Hexagonal BaSrZn2Si2 from first principles

BaSrZn2Si2 was built from SrAuSi (P-6m2; itself a constructed crystal) by making a 4 + 4 superlattice of Sr and Ba (0001) planes (on the ordered crystal's own axes), then replacing Au by Zn.

Method
We optimised the atoms and lattice with plane-wave r2SCAN in VASP, keeping the symmetry. For comparison we relaxed it with PBEsol (VASP) and the machine-learned potential PET-OMAD-S.

Computing times, on virtual CPUs of a shared Intel Xeon server
Method | k-points | One run
r2SCAN (VASP) | 9×9×1 | 5.4 min on 16 CPUs
PBEsol (VASP) | 9×9×1 | 2.7 min on 8 CPUs
PET-OMAD-S | n/a | under 1 s on 1 CPU
One run is the wall time to compute the 24-atom cell from scratch, at fixed geometry with those k-points, plus any analysis of its bands, orbitals and charges, which differs between methods.

The density of states is a broadened average over interpolated bands, and can be 20% or more from the value at the Fermi level itself.

Structure
The crystal is hexagonal, P-6m2 (No. 187), with a = 4.282 Å, c = 38.304 Å. Its sites are Si 2i (2/3, 1/3, 0.1289), 1e (2/3, 1/3, 0), 2i (2/3, 1/3, 0.2581), 2i (2/3, 1/3, 0.3790), 1f (2/3, 1/3, 1/2); Ba 2g (0, 0, 0.1939), 2g (0, 0, 0.0646); Sr 2g (0, 0, 0.3189), 2g (0, 0, 0.4396); Zn 2h (1/3, 2/3, 0.1291), 1c (1/3, 2/3, 0), 2h (1/3, 2/3, 0.2593), 2h (1/3, 2/3, 0.3791), 1d (1/3, 2/3, 1/2).

Properties
Method | Formation energy (eV/atom) | Volume per atom (Å³) | Bulk modulus (GPa) | Density of states within 0.4 eV of E_F (states/eV per atom)
r2SCAN | −0.476 | 25.34 | n/a | 0.35
PBEsol | −0.415 | 24.49 | n/a | 0.43
PET-OMAD-S | −0.405 | 24.46 | 49 | n/a

It has no band gap in r2SCAN, and the states at the Fermi level are mainly Zn p and Si p.

Stability
At 0 K, PET-OMAD-S finds no imaginary vibration at the zone centre.